Relaxed crystal structures

ScZr2N3 (I4/mmm), relaxed in r2SCAN:
{"group": "I4/mmm", "cell": {"a": 3.224, "c": 13.644}, "sites": [["Sc", "2a", 0, 0, 0], ["Zr", "4e", 0, 0, 0.3354], ["N", "2b", 0, 0, 0.5], ["N", "4e", 0, 0, 0.1648]]}

Zr3B2N2 (P-6m2), relaxed in r2SCAN:
{"group": "P-6m2", "cell": {"a": 3.179, "c": 9.039}, "sites": [["Zr", "1d", "1/3", "2/3", 0.5], ["Zr", "2g", 0, 0, 0.1954], ["N", "2i", "2/3", "1/3", 0.3489], ["B", "1c", "1/3", "2/3", 0], ["B", "1e", "2/3", "1/3", 0]]}

Zr3NbN2 (Amm2), relaxed in PBEsol:
{"group": "Amm2", "cell": {"a": 3.225, "b": 7.6, "c": 7.375}, "sites": [["Nb", "2a", 0, 0, 0.295], ["Zr", "2a", 0, 0, 0.7027], ["Zr", "4e", 0.5, 0.2937, 0.5005], ["N", "2a", 0, 0, 0.0037], ["N", "2b", 0.5, 0, 0.492]]}

ScZr2N3 (P4/nmm), relaxed in r2SCAN:
{"group": "P4/nmm", "origin": 2, "cell": {"a": 3.223, "c": 13.663}, "sites": [["Sc", "2c", 0.25, 0.25, 0.0799], ["Zr", "2c", 0.25, 0.25, 0.416], ["Zr", "2c", 0.25, 0.25, 0.7542], ["N", "2c", 0.25, 0.25, 0.246], ["N", "2c", 0.25, 0.25, 0.5846], ["N", "2c", 0.25, 0.25, 0.9174]]}

Zr3N2 (R-3m), relaxed in PBEsol:
{"group": "R-3m", "cell": {"a": 3.241, "c": 23.406}, "sites": [["Zr", "3a", 0, 0, 0], ["Zr", "6c", 0, 0, 0.2229], ["N", "6c", 0, 0, 0.3896]]}
